Relaxed structures: CuBi3O6

Films of CuBi3O6 with (110) faces were cut to different thicknesses. Each has the bulk's composition, and bare surfaces. Indices refer to the conventional cell of the ordered crystal (P2/m). The in-plane lattice was held at the bulk's, and all atoms relaxed.

CuBi3O6 (P2/m), relaxed in r2SCAN+D4:
{"group": "P2/m", "cell": {"a": 3.954, "b": 5.551, "c": 6.736, "beta": 102.61}, "sites": [["Bi", "1a", 0, 0, 0], ["Bi", "2n", 0.3715, 0.5, 0.7258], ["Cu", "1c", 0, 0, 0.5], ["O", "2j", 0.5, 0.2643, 0], ["O", "4o", 0.0846, 0.2332, 0.3233]]}

The (110) surface of CuBi3O6 (P2/m), 6.3 Å film, relaxed in HSE06:
20
Lattice="6.739 0.0184 0 -0.8569 6.7865 0 0 0 18.2227" pbc="T T F"
O 2.138 3.724 6.868
O 0.678 0.046 6.987
Bi 2.437 1.639 7.396
O 4.444 3.056 7.619
Bi 0.185 4.75 7.554
Cu 3.418 4.523 7.833
Bi 5.667 0.928 7.88
O 2.136 5.847 8.163
O 0.561 2.191 8.479
O 4.75 5.518 8.665
O 2.883 1.472 9.558
O 0.333 4.781 9.744
O 5.497 1.143 10.06
Bi 1.967 6.062 10.343
Cu 4.215 2.467 10.39
O 3.189 3.934 10.604
Bi 0.71 2.221 10.668
Bi 5.196 5.351 10.827
O 1.074 0.139 11.236
O 5.496 3.266 11.355

The (110) surface of CuBi3O6 (P2/m), 6.3 Å film, relaxed in PBEsol:
20
Lattice="6.725 -0.0001 0 -0.8735 6.7505 0 0 0 18.2227" pbc="T T F"
O 2.113 3.696 6.83
O 0.664 0.069 6.963
Bi 2.388 1.582 7.376
O 4.494 3.028 7.541
Bi 0.13 4.672 7.542
Cu 3.42 4.483 7.798
Bi 5.599 0.93 7.891
O 2.161 5.838 8.127
O 0.525 2.221 8.481
O 4.753 5.449 8.654
O 2.846 1.48 9.569
O 0.348 4.709 9.742
O 5.437 1.091 10.096
Bi 1.999 6 10.332
Cu 4.178 2.447 10.425
Bi 0.743 2.258 10.681
O 3.104 3.902 10.682
Bi 5.211 5.348 10.847
O 1.083 0.11 11.26
O 5.485 3.233 11.393

The (110) surface of CuBi3O6 (P2/m), 6.3 Å film, relaxed in r2SCAN:
20
Lattice="6.7575 0.0109 0 -0.8667 6.7828 0 0 0 18.2227" pbc="T T F"
O 2.143 3.721 6.871
O 0.691 0.053 7.001
Bi 2.424 1.612 7.382
O 4.49 3.043 7.614
Bi 0.169 4.714 7.551
Cu 3.441 4.511 7.839
Bi 5.659 0.93 7.878
O 2.168 5.857 8.158
O 0.541 2.214 8.476
O 4.781 5.498 8.669
O 2.865 1.479 9.554
O 0.348 4.752 9.746
O 5.478 1.12 10.065
Bi 1.987 6.046 10.345
Cu 4.206 2.466 10.383
O 3.156 3.934 10.608
Bi 0.72 2.252 10.671
Bi 5.223 5.364 10.841
O 1.064 0.13 11.222
O 5.504 3.255 11.352

The (110) surface of CuBi3O6 (P2/m), 6.3 Å film, relaxed in r2SCAN+D4:
20
Lattice="6.7356 0.0058 0 -0.8691 6.7598 0 0 0 18.2227" pbc="T T F"
O 2.136 3.702 6.868
O 0.685 0.055 6.994
Bi 2.406 1.59 7.375
O 4.5 3.043 7.611
Bi 0.157 4.684 7.553
Cu 3.431 4.493 7.84
Bi 5.631 0.926 7.878
O 2.157 5.833 8.16
O 0.539 2.208 8.475
O 4.762 5.48 8.678
O 2.854 1.466 9.545
O 0.341 4.733 9.748
O 5.459 1.114 10.063
Bi 1.986 6.021 10.345
Cu 4.186 2.454 10.383
O 3.117 3.903 10.611
Bi 0.724 2.256 10.67
Bi 5.21 5.357 10.848
O 1.064 0.126 11.229
O 5.48 3.245 11.355

The (110) surface of CuBi3O6 (P2/m), 9.5 Å film, relaxed in HSE06:
30
Lattice="6.739 0.0184 0 -0.8569 6.7865 0 0 0 21.3832" pbc="T T F"
O 0.693 0.147 6.837
O 2.283 3.637 6.856
Bi 2.351 1.548 7.332
O 4.867 3.356 7.43
Bi 0.081 4.698 7.575
Cu 3.576 4.592 7.677
Bi 5.666 0.998 7.828
O 2.256 5.851 8.107
O 0.608 2.202 8.373
O 4.867 5.629 8.492
O 2.968 1.504 9.682
O 0.464 4.736 9.858
O 5.518 1.206 10.12
Bi 2.212 6.044 10.284
Bi 0.882 2.386 10.692
Cu 4.251 2.395 10.692
Bi 5.433 5.532 11.099
O 2.985 3.583 11.263
O 1.3 0.035 11.525
O 5.535 3.285 11.701
O 2.779 5.947 12.891
O 1.155 2.569 13.011
O 5.389 5.725 13.276
Bi 2.837 3.792 13.555
Cu 4.927 0.197 13.706
Bi 1.683 0.073 13.808
O 3.635 1.433 13.953
Bi 6.152 3.241 14.051
O 6.22 1.152 14.527
O 1.07 4.624 14.546

The (110) surface of CuBi3O6 (P2/m), 9.5 Å film, relaxed in PBEsol:
30
Lattice="6.725 -0.0001 0 -0.8735 6.7505 0 0 0 21.3832" pbc="T T F"
O 2.181 3.625 6.81
O 0.647 0.091 6.893
Bi 2.312 1.513 7.345
O 4.751 3.213 7.444
Bi 0.056 4.596 7.59
Cu 3.497 4.514 7.689
Bi 5.579 0.93 7.874
O 2.218 5.831 8.044
O 0.535 2.22 8.372
O 4.766 5.492 8.599
O 2.941 1.512 9.638
O 0.444 4.687 9.856
O 5.482 1.101 10.173
Bi 2.212 6.001 10.29
Bi 0.873 2.37 10.692
Cu 4.236 2.37 10.692
Bi 5.386 5.489 11.093
O 2.99 3.638 11.211
O 1.303 0.052 11.527
O 5.531 3.228 11.745
O 2.832 5.998 12.784
O 1.212 2.519 13.011
O 5.381 5.659 13.34
Bi 2.893 3.809 13.51
Cu 4.974 0.225 13.694
Bi 1.69 0.143 13.793
O 3.721 1.526 13.939
Bi 6.16 3.226 14.039
O 1.1 4.649 14.491
O 6.291 1.114 14.573

The (110) surface of CuBi3O6 (P2/m), 9.5 Å film, relaxed in r2SCAN:
30
Lattice="6.7575 0.0109 0 -0.8667 6.7828 0 0 0 21.3832" pbc="T T F"
O 0.693 0.108 6.87
O 2.259 3.639 6.861
Bi 2.355 1.528 7.341
O 4.837 3.287 7.475
Bi 0.082 4.653 7.576
Cu 3.566 4.565 7.704
Bi 5.66 0.966 7.84
O 2.261 5.858 8.082
O 0.585 2.208 8.366
O 4.857 5.582 8.545
O 2.964 1.512 9.656
O 0.462 4.722 9.852
O 5.523 1.161 10.138
Bi 2.22 6.036 10.295
Bi 0.882 2.383 10.692
Cu 4.26 2.388 10.692
Bi 5.434 5.524 11.088
O 2.998 3.616 11.245
O 1.301 0.044 11.532
O 5.556 3.265 11.728
O 2.797 5.977 12.839
O 1.178 2.558 13.017
O 5.393 5.702 13.301
Bi 2.86 3.811 13.543
Cu 4.955 0.212 13.679
Bi 1.681 0.113 13.807
O 3.684 1.489 13.908
Bi 6.166 3.248 14.042
O 6.261 1.137 14.523
O 1.071 4.658 14.514

The (110) surface of CuBi3O6 (P2/m), 9.5 Å film, relaxed in r2SCAN+D4:
30
Lattice="6.7356 0.0058 0 -0.8691 6.7598 0 0 0 21.3832" pbc="T T F"
O 2.218 3.632 6.834
O 0.689 0.09 6.882
Bi 2.356 1.529 7.34
O 4.754 3.215 7.51
Bi 0.106 4.651 7.58
Cu 3.523 4.53 7.714
Bi 5.636 0.953 7.856
O 2.21 5.82 8.081
O 0.585 2.19 8.375
O 4.809 5.54 8.567
O 2.955 1.505 9.653
O 0.453 4.704 9.858
O 5.502 1.142 10.15
Bi 2.212 6.021 10.31
Bi 0.877 2.374 10.692
Cu 4.245 2.377 10.692
Bi 5.409 5.493 11.074
O 2.988 3.611 11.234
O 1.301 0.044 11.526
O 5.534 3.248 11.73
O 2.811 5.973 12.816
O 1.168 2.558 13.008
O 5.41 5.694 13.302
Bi 2.854 3.8 13.527
Cu 4.966 0.223 13.669
Bi 1.647 0.096 13.803
O 3.736 1.538 13.873
Bi 6.134 3.224 14.043
O 6.271 1.121 14.549
O 1.064 4.658 14.501

The (110) surface of CuBi3O6 (P2/m), 12.6 Å film, relaxed in HSE06:
40
Lattice="6.739 0.0184 0 -0.8569 6.7865 0 0 0 24.5437" pbc="T T F"
O 0.655 0.158 6.889
O 2.224 3.694 6.889
Bi 2.333 1.597 7.333
O 4.791 3.376 7.462
Bi 0.033 4.73 7.571
Cu 3.521 4.628 7.714
Bi 5.622 1.018 7.827
O 2.213 5.908 8.099
O 0.567 2.23 8.409
O 4.806 5.654 8.558
O 2.91 1.566 9.565
O 0.399 4.781 9.796
O 5.469 1.266 10.051
Bi 2.131 6.098 10.238
Cu 4.196 2.497 10.538
Bi 0.8 2.374 10.643
O 2.938 3.68 11.123
Bi 5.395 5.566 11.051
O 1.216 0.151 11.267
O 5.454 3.349 11.53
O 3.061 6.027 13.014
O 1.417 2.419 13.276
O 5.577 5.696 13.421
Bi 3.12 3.809 13.493
Bi 1.833 0.196 13.9
Cu 5.176 0.092 14.006
Bi -0.355 3.259 14.306
O 3.903 1.322 14.492
O 1.377 4.576 14.748
O 6.461 1.023 14.979
O 3.709 3.721 15.986
O 2.066 0.34 16.135
O 6.302 3.467 16.444
Bi 3.75 1.571 16.717
Cu 4.994 4.747 16.83
Bi 1.743 4.627 16.972
O 3.724 6 17.082
Bi 0.3 0.973 17.211
O 1.978 2.413 17.654
O -0.448 5.663 17.654

The (110) surface of CuBi3O6 (P2/m), 12.6 Å film, relaxed in PBEsol:
40
Lattice="6.725 -0.0001 0 -0.8735 6.7505 0 0 0 24.5437" pbc="T T F"
O 0.612 0.087 6.915
O 2.148 3.651 6.865
Bi 2.28 1.523 7.344
O 4.721 3.229 7.473
Bi 0.008 4.592 7.599
Cu 3.47 4.526 7.739
Bi 5.545 0.933 7.874
O 2.205 5.861 8.077
O 0.5 2.216 8.411
O 4.746 5.502 8.652
O 2.867 1.528 9.576
O 0.395 4.696 9.831
O 5.409 1.133 10.126
Bi 2.15 6.018 10.268
Cu 4.167 2.433 10.559
Bi 0.81 2.362 10.703
O 2.922 3.694 11.06
Bi 5.354 5.495 11.066
O 1.243 0.104 11.365
O 5.415 3.255 11.619
O 3.057 6.044 12.925
O 1.377 2.445 13.178
Bi 3.118 3.804 13.478
O 5.549 5.606 13.484
Bi 1.81 0.187 13.84
Cu 5.178 0.116 13.985
Bi -0.403 3.282 14.275
O 3.936 1.416 14.418
O 1.352 4.604 14.712
O 6.478 1.021 14.968
O 3.725 3.797 15.892
O 2.12 0.332 16.132
O 6.266 3.438 16.466
Bi 3.8 1.616 16.669
Cu 5.001 4.773 16.805
Bi 1.738 4.707 16.944
O 3.75 6.071 17.071
Bi 0.341 1.026 17.2
O 2.008 2.462 17.628
O -0.401 5.648 17.679

The (110) surface of CuBi3O6 (P2/m), 12.6 Å film, relaxed in r2SCAN:
40
Lattice="6.7575 0.0109 0 -0.8667 6.7828 0 0 0 24.5437" pbc="T T F"
O 0.654 0.103 6.921
O 2.21 3.679 6.916
Bi 2.324 1.552 7.339
O 4.784 3.3 7.511
Bi 0.031 4.656 7.583
Bi 5.616 0.968 7.845
Cu 3.524 4.583 7.758
O 2.24 5.9 8.101
O 0.54 2.218 8.403
O 4.814 5.59 8.621
O 2.894 1.546 9.559
O 0.406 4.747 9.807
O 5.456 1.201 10.076
Bi 2.149 6.065 10.264
Cu 4.194 2.473 10.528
Bi 0.811 2.372 10.668
Bi 5.399 5.544 11.049
O 2.936 3.7 11.067
O 1.229 0.127 11.314
O 5.454 3.311 11.553
O 3.074 6.048 12.99
O 1.408 2.439 13.23
Bi 3.129 3.816 13.495
O 5.592 5.66 13.477
Bi 1.827 0.194 13.876
Cu 5.2 0.103 14.015
Bi -0.379 3.284 14.28
O 3.939 1.376 14.468
O 1.364 4.602 14.737
O 6.5 1.031 14.985
O 3.714 3.769 15.922
O 2.098 0.348 16.14
O 6.288 3.459 16.442
Bi 3.779 1.608 16.699
Cu 5.004 4.777 16.786
Bi 1.74 4.693 16.961
O 3.744 6.06 17.032
Bi 0.313 1.014 17.205
O 1.984 2.463 17.623
O -0.439 5.67 17.628

The (110) surface of CuBi3O6 (P2/m), 12.6 Å film, relaxed in r2SCAN+D4:
40
Lattice="6.7356 0.0058 0 -0.8691 6.7598 0 0 0 24.5437" pbc="T T F"
O 0.643 0.087 6.928
O 2.189 3.658 6.912
Bi 2.313 1.534 7.343
O 4.749 3.258 7.534
Bi 0.03 4.626 7.597
Cu 3.499 4.549 7.773
Bi 5.587 0.947 7.861
O 2.218 5.867 8.112
O 0.532 2.199 8.414
O 4.786 5.549 8.646
O 2.882 1.532 9.565
O 0.398 4.721 9.82
O 5.433 1.175 10.094
Bi 2.141 6.038 10.277
Cu 4.179 2.453 10.537
Bi 0.81 2.362 10.679
O 2.927 3.69 11.057
Bi 5.372 5.515 11.055
O 1.227 0.119 11.329
O 5.432 3.283 11.573
O 3.062 6.038 12.971
O 1.4 2.436 13.214
Bi 3.121 3.806 13.489
O 5.566 5.631 13.487
Bi 1.817 0.193 13.865
Cu 5.183 0.108 14.007
Bi -0.384 3.277 14.267
O 3.929 1.386 14.45
O 1.359 4.594 14.724
O 6.48 1.029 14.978
O 3.707 3.771 15.898
O 2.094 0.356 16.13
O 6.276 3.453 16.432
Bi 3.775 1.613 16.682
Cu 4.994 4.771 16.77
Bi 1.728 4.688 16.947
O 3.745 6.062 17.01
Bi 0.314 1.021 17.2
O 1.983 2.468 17.616
O -0.432 5.657 17.632
